Relaxed surfaces of Ba3AlFO4 (I4/mcm)

Miller indices refer to the conventional cell with roughly a = 7.2 Å, c = 11.5 Å. A slab's termination, or an adsorbate's site, needn't be the most stable one. Unless it was free, the lattice is the bulk crystal's, which may come from another functional.

A (112) slab (6 Al, 18 Ba, 6 F and 24 O atoms), relaxed in r2SCAN+rVV10:
54
Lattice="7.6743 0 0 0 10.1616 0 0 0 27.2235" pbc="T T F"
Ba 5.745 0.827 8.006
O 7.59 2.508 8.287
Ba 0.428 5.034 8.331
Ba 3.91 7.524 9.241
O 6.158 9.006 9.225
O 6.166 6.233 9.331
O 1.156 7.384 9.385
F 3.009 4.959 9.497
F 3.482 0.008 9.569
Al 7.123 7.66 9.826
Al 7.193 2.497 10.011
O 5.43 2.274 10.074
Ba 2.854 2.471 10.348
O 0.167 3.987 10.705
O 0.299 1.197 10.88
O 7.218 7.754 11.592
Ba 1.681 9.378 11.566
Ba 5.501 5.033 11.66
Ba 1.691 5.903 11.73
Ba 5.532 0.012 11.789
O 3.965 7.523 11.853
O 3.108 3.906 12.698
O 3.06 1.162 12.805
Ba 0.597 2.541 13.103
O 5.632 2.532 13.355
F 0 0 13.612
Al 3.878 2.549 13.573
F 0 5.081 13.612
Al 3.796 7.612 13.65
O 2.042 7.63 13.868
Ba 7.078 7.621 14.121
O 4.614 9 14.418
O 4.566 6.256 14.525
O 3.71 2.638 15.37
Ba 2.142 10.149 15.434
Ba 5.983 4.259 15.494
O 0.456 2.408 15.632
Ba 2.173 5.129 15.564
Ba 5.993 0.783 15.657
O 7.375 8.965 16.343
O 7.507 6.175 16.519
Ba 4.82 7.691 16.876
O 2.245 7.887 17.149
Al 0.482 7.665 17.213
Al 0.551 2.501 17.397
F 4.665 5.202 17.726
F 4.192 10.153 17.654
O 6.519 2.778 17.839
O 1.508 3.929 17.892
O 1.517 1.155 17.998
Ba 3.764 2.638 17.982
Ba 7.246 5.128 18.893
O 0.084 7.654 18.937
Ba 1.929 9.335 19.218

A (101) slab (8 Al, 24 Ba, 8 F and 32 O atoms), relaxed in r2SCAN+rVV10 with the first 30 atoms held:
72
Lattice="7.6743 0 0 -0.9467 12.6987 0 0 0 27.9883" pbc="T T F"
Ba 4.852 4.183 11.98
Ba 0.542 10.532 11.98
O 2.23 3.996 12.229
O 5.594 10.345 12.229
Ba 6.466 0.64 12.471
Al 0.473 3.815 12.471
Ba 2.155 6.99 12.471
Al 3.837 10.164 12.471
O -0.364 5.37 12.712
O 3 11.719 12.712
Ba 2.629 1.295 12.961
Ba 5.992 7.645 12.961
O 0.391 2.747 13.895
O 3.755 9.097 13.895
F 4.31 5.848 13.994
F 0 12.197 13.994
O 4.866 2.599 14.093
O 0.556 8.948 14.093
Ba 2.629 4.051 15.027
Ba 5.992 10.4 15.027
O 1.31 6.326 15.276
O 4.674 12.675 15.276
Al 4.784 1.531 15.518
Ba 6.466 4.706 15.518
Al 0.473 7.881 15.518
Ba 2.155 11.055 15.518
O 3.027 1.35 15.759
O 6.391 7.7 15.759
Ba 0.405 1.163 16.009
Ba 3.769 7.513 16.009
F 3.548 10.554 8.044
O 0.843 1.347 8.531
O 4.363 7.535 8.558
Ba 2.036 8.646 8.74
Ba 6.194 2.253 8.826
O 4.658 4.557 9.251
O 0.241 11.004 9.268
Al 3.878 6.161 9.52
Ba 5.519 9.667 9.491
Al -0.443 12.632 9.547
O 2.068 6.039 9.596
Ba 2.182 3.202 9.652
O 5.443 12.602 9.785
Ba 7.062 5.807 9.899
Ba 2.762 12.094 9.858
F 4.267 1.825 10.753
F -0.025 8.145 10.75
O 7.378 3.3 10.917
O 3.019 9.567 10.989
O 1.266 0.347 11.113
O 4.538 6.563 11.15
O -0.228 11.482 16.838
O 3.991 4.999 16.875
O 1.292 8.478 16.999
O 5.553 2.046 17.071
F 0.99 3.521 17.235
F 4.335 9.9 17.238
Ba 1.549 5.951 18.13
Ba 4.923 12.238 18.089
O 6.541 5.443 18.203
Ba 3.075 2.145 18.336
Al 4.753 5.413 18.441
O 2.242 12.006 18.392
Ba 6.466 8.378 18.497
Al 0.432 11.884 18.469
O 0.599 0.789 18.737
O 4.07 7.041 18.72
Ba 6.737 3.093 19.162
Ba 2.275 9.399 19.248
O -0.053 10.51 19.43
O 4.414 3.999 19.457
F 0.763 7.491 19.944

A (100) slab (6 Al, 18 Ba, 6 F and 24 O atoms), relaxed in r2SCAN+rVV10:
54
Lattice="7.1854 0 0 0 11.503 0 0 0 25.4205" pbc="T T F"
Ba 2.918 0 7.858
Ba 4.268 5.752 7.858
O 4.736 1.866 8.286
O 2.45 3.885 8.286
O 2.45 7.618 8.286
O 4.736 9.637 8.286
F 0.366 0 8.936
F 6.819 5.752 8.936
Ba 0 2.876 9.248
Al 3.593 2.876 9.18
Ba 0 8.627 9.248
Al 3.593 8.627 9.18
O 2.72 1.649 10.126
O 4.465 4.102 10.126
O 4.465 7.401 10.126
O 2.72 9.854 10.126
Ba 5.003 0 10.3
Ba 2.183 5.752 10.3
Ba 1.29 0 11.456
Ba 5.895 5.752 11.456
O 6.223 1.792 11.697
O 0.963 3.959 11.697
O 0.963 7.544 11.697
O 6.223 9.711 11.697
F 3.593 0 12.71
Al 0 2.876 12.71
Ba 3.593 2.876 12.71
F 3.593 5.752 12.71
Al 0 8.627 12.71
Ba 3.593 8.627 12.71
O 0.963 1.792 13.724
O 6.223 3.959 13.724
O 6.223 7.544 13.724
O 0.963 9.711 13.724
Ba 5.895 0 13.964
Ba 1.29 5.752 13.964
Ba 2.183 0 15.121
Ba 5.003 5.752 15.121
O 4.465 1.649 15.294
O 2.72 4.102 15.294
O 2.72 7.401 15.294
O 4.465 9.854 15.294
Ba 0 2.876 16.172
Al 3.593 2.876 16.24
Ba 0 8.627 16.172
Al 3.593 8.627 16.24
F 6.819 0 16.484
F 0.366 5.752 16.484
O 2.45 1.866 17.135
O 4.736 3.885 17.135
O 4.736 7.618 17.135
O 2.45 9.637 17.135
Ba 4.268 0 17.562
Ba 2.918 5.752 17.562

A (111) slab (10 Al, 30 Ba, 10 F and 40 O atoms), relaxed in r2SCAN+rVV10:
90
Lattice="10.1616 0 0 -5.0808 12.5751 0 0 0 29.0577" pbc="T T F"
O 7.028 5.502 8.497
O 8.789 2.95 8.752
Ba 7.585 0.722 8.933
O 6.008 2.642 9.006
Ba 5.694 7.465 9.031
Al 7.286 3.844 9.075
Ba 0.115 9.719 9.172
O -2.267 8.692 9.387
F -0.129 12.276 9.694
Ba -1.104 6.231 9.828
F 0.04 0.243 9.884
O 2.38 10.371 10.145
Ba -2.611 12.207 10.625
O 1.11 7.816 10.656
O 7.615 4.182 10.813
O 3.938 7.769 10.846
Al 2.544 8.84 11.036
Ba -0.343 2.624 11.102
Al -2.434 8.981 11.133
Ba 5.231 2.655 11.328
Ba 2.58 5.684 11.494
O 7.596 1.125 11.625
O -3.817 9.956 11.616
O -1.062 10.014 11.568
O -2.373 7.389 11.857
Ba 4.273 11.464 12.017
F 0.032 5.292 12.114
Ba 0.857 11.611 12.188
F 4.997 5.266 12.322
O 2.477 3.142 12.358
O 3.873 0.585 12.75
O 2.511 9.381 12.735
O 1.149 0.523 12.855
Ba 7.565 5.081 13.021
Al 2.502 1.605 13.268
Ba -0.003 7.915 13.337
Al 7.642 1.565 13.366
Ba 5.124 7.921 13.356
O 9.017 2.617 13.753
O 6.215 2.514 13.869
Ba -2.546 10.893 13.861
O 2.523 6.362 14.062
O 2.61 12.567 14.169
Ba 0.798 4.225 14.438
F 0 10.522 14.529
F 5.081 10.522 14.529
Ba 4.283 4.244 14.619
O -2.61 8.477 14.888
O 2.558 2.108 14.995
O -1.134 5.956 15.189
Ba 2.546 10.151 15.196
O 6.225 5.853 15.305
Ba -0.043 0.548 15.701
Ba 5.084 0.555 15.721
Al -2.561 6.904 15.691
Al 2.579 6.864 15.789
Ba 7.678 3.389 16.037
O 3.931 7.946 16.202
O 1.208 7.884 16.308
O -2.511 11.663 16.322
F 0.084 3.203 16.735
O 2.603 5.327 16.7
F 5.049 3.177 16.943
Ba -0.857 9.433 16.869
Ba 5.888 9.581 17.041
O 7.454 1.08 17.201
O -2.515 7.345 17.432
O 3.817 11.088 17.442
O 1.062 11.031 17.489
Ba 2.501 2.786 17.563
Ba -0.15 5.814 17.73
Al 2.434 12.063 17.925
Ba 5.424 5.845 17.956
Al -2.544 12.205 18.022
O 1.143 0.7 18.211
O 7.627 4.287 18.244
O 3.971 0.654 18.402
Ba 2.611 8.837 18.433
O -2.38 10.673 18.912
Ba 6.185 2.239 19.23
F 5.041 8.227 19.174
F 0.129 8.769 19.364
O 2.267 12.353 19.671
Ba -0.115 11.325 19.885
Ba 9.548 1.005 20.026
Al 7.956 4.626 19.982
O -0.927 5.827 20.052
Ba -2.504 7.747 20.124
O 6.453 5.52 20.306
O 8.215 2.967 20.561

A (101) slab (12 Al, 36 Ba, 12 F and 48 O atoms), relaxed in r2SCAN+rVV10 with the first 42 atoms held:
108
Lattice="7.6743 0 0 -0.9467 12.6987 0 0 0 34.0824" pbc="T T F"
O 0.391 2.747 13.895
O 3.755 9.097 13.895
F 4.31 5.848 13.994
F 0 12.197 13.994
O 4.866 2.599 14.093
O 0.556 8.948 14.093
Ba 2.629 4.051 15.027
Ba 5.992 10.4 15.027
O 1.31 6.326 15.276
O 4.674 12.675 15.276
Al 4.784 1.531 15.518
Ba 6.466 4.706 15.518
Al 0.473 7.881 15.518
Ba 2.155 11.055 15.518
O 3.027 1.35 15.759
O 6.391 7.7 15.759
Ba 0.405 1.163 16.009
Ba 3.769 7.513 16.009
O 5.621 2.199 16.942
O 1.31 8.549 16.942
F 0.947 3.564 17.041
F 4.31 9.914 17.041
O 3.947 4.929 17.14
O -0.364 11.278 17.14
Ba 1.489 5.965 18.074
Ba 4.852 12.314 18.074
O 6.54 5.778 18.323
O 2.23 12.127 18.323
Ba 3.102 2.422 18.565
Al 4.784 5.597 18.565
Ba 6.466 8.772 18.565
Al 0.473 11.946 18.565
O 0.583 0.802 18.806
O 3.947 7.152 18.806
Ba 6.939 3.077 19.056
Ba 2.629 9.427 19.056
O 4.701 4.529 19.989
O 0.391 10.879 19.989
F 5.257 1.281 20.088
F 0.947 7.63 20.088
O 1.503 4.381 20.187
O 4.866 10.73 20.187
F 3.566 10.518 8.026
O 0.884 1.319 8.539
O 4.406 7.492 8.581
Ba 2.067 8.601 8.729
Ba 6.227 2.229 8.827
O 4.676 4.514 9.257
O 0.265 10.977 9.255
Al 3.904 6.118 9.536
Ba 5.543 9.657 9.474
Al -0.416 12.603 9.547
O 2.093 6.015 9.597
Ba 2.211 3.185 9.666
Ba 2.769 12.076 9.827
O 5.467 12.57 9.766
Ba 7.064 5.787 9.884
F -0.025 8.13 10.721
F 4.291 1.787 10.754
O 7.401 3.274 10.915
O 3.017 9.524 10.986
O 1.283 0.297 11.123
O 4.553 6.503 11.171
Ba 4.915 4.102 12.013
Ba 0.571 10.478 11.956
O 2.242 3.992 12.232
O 5.583 10.351 12.2
Ba 2.189 6.954 12.441
Ba 6.486 0.555 12.455
Al 0.49 3.823 12.461
Al 3.832 10.154 12.454
O -0.331 5.391 12.634
O 3.021 11.718 12.655
Ba 6 7.643 12.947
Ba 2.67 1.261 12.98
Ba 6.898 5.868 21.102
Ba 2.621 12.184 21.135
O 2.224 1.737 21.449
O 5.6 8.109 21.427
Ba 7.378 0.174 21.641
Al 1.403 3.306 21.621
Ba 3.081 6.574 21.628
Al 4.789 9.673 21.628
O 7.325 3.136 21.851
O 3.038 9.476 21.882
Ba 4.653 3.027 22.07
Ba 0.375 9.349 22.126
O 5.015 0.626 22.911
O 0.611 6.831 22.959
O 5.604 10.303 23.096
O 2.166 3.854 23.168
F 5.277 5.342 23.329
F 0.972 11.697 23.362
Ba 2.504 1.341 24.198
O 3.154 7.257 24.317
Ba 5.852 7.751 24.256
Ba 7.357 3.943 24.417
Al 5.664 1.01 24.546
O 7.475 1.113 24.485
Al 1.363 7.224 24.536
Ba 3.078 10.17 24.609
O 4.892 2.615 24.826
O 0.682 8.851 24.828
Ba 3.34 4.899 25.255
Ba 6.554 11.227 25.353
O 1.009 5.809 25.543
O 4.215 12.335 25.502
F 5.055 9.31 26.057

A (112) slab (10 Al, 30 Ba, 10 F and 40 O atoms), relaxed in r2SCAN+rVV10 with the first 32 atoms held:
90
Lattice="7.6743 0 0 0 10.1616 0 0 0 34.8392" pbc="T T F"
O 2.081 7.621 13.913
Ba 7.132 7.621 14.225
O 4.674 6.232 14.351
O 4.674 9.01 14.351
O 3.755 2.54 15.392
Ba 2.155 0 15.516
Ba 5.992 0.819 15.516
Ba 5.992 4.262 15.516
Ba 2.155 5.081 15.516
O 0.556 2.54 15.639
O 7.311 6.232 16.68
O 7.311 9.01 16.68
Ba 4.852 7.621 16.806
O 2.23 7.621 17.118
F 4.31 0 17.42
Al 0.473 2.54 17.42
F 4.31 5.081 17.42
Al 0.473 7.621 17.42
O 6.391 2.54 17.721
Ba 3.769 2.54 18.033
O 1.31 1.152 18.159
O 1.31 3.929 18.159
O 0.391 7.621 19.2
Ba 6.466 0 19.323
Ba 6.466 5.081 19.323
Ba 2.629 5.899 19.323
Ba 2.629 9.343 19.323
O 4.866 7.621 19.447
O 3.947 1.152 20.488
O 3.947 3.929 20.488
Ba 1.489 2.54 20.614
O 6.54 2.54 20.926
Ba 5.766 0.801 8.02
O 7.59 2.507 8.313
Ba 0.388 5.033 8.36
Ba 3.878 7.517 9.226
O 6.137 8.998 9.291
O 6.129 6.227 9.372
O 1.117 7.378 9.438
F 3.448 0.006 9.542
F 2.965 4.953 9.501
Al 7.086 7.641 9.89
Al 7.169 2.494 10.032
O 5.409 2.246 10.061
Ba 2.855 2.463 10.346
O 0.139 3.984 10.736
O 0.274 1.189 10.899
Ba 1.669 9.373 11.58
Ba 5.483 5.07 11.739
Ba 1.679 5.903 11.741
O 7.183 7.714 11.664
O 3.908 7.569 11.801
Ba 5.515 10.146 11.782
O 3.056 1.156 12.798
O 3.062 3.903 12.769
Ba 0.602 2.549 13.089
O 5.624 2.552 13.328
Al 3.87 2.533 13.589
Al 3.83 7.621 13.606
F 0.035 5.099 13.663
F 0.085 10.147 13.683
F 0.862 0.014 21.156
Al 4.791 2.54 21.233
F 0.912 5.063 21.176
Al 4.751 7.628 21.251
O 2.997 7.61 21.511
Ba 0.345 7.612 21.75
O 5.565 9.006 22.042
O 5.559 6.259 22.07
O 4.713 2.592 23.038
Ba 3.106 0.016 23.057
Ba 6.942 4.259 23.098
Ba 3.138 5.091 23.1
O 1.438 2.447 23.175
Ba 6.952 0.789 23.26
O 0.673 8.973 23.94
O 0.807 6.178 24.104
Ba 5.766 7.699 24.494
Al 1.452 7.667 24.807
O 3.212 7.916 24.778
Al 1.535 2.521 24.949
F 5.656 5.208 25.338
F 5.173 10.156 25.297
O 7.504 2.784 25.401
O 2.484 1.163 25.548
O 2.492 3.934 25.467
Ba 4.743 2.645 25.613
Ba 0.558 5.128 26.48
O 1.031 7.655 26.526
Ba 2.855 9.361 26.819
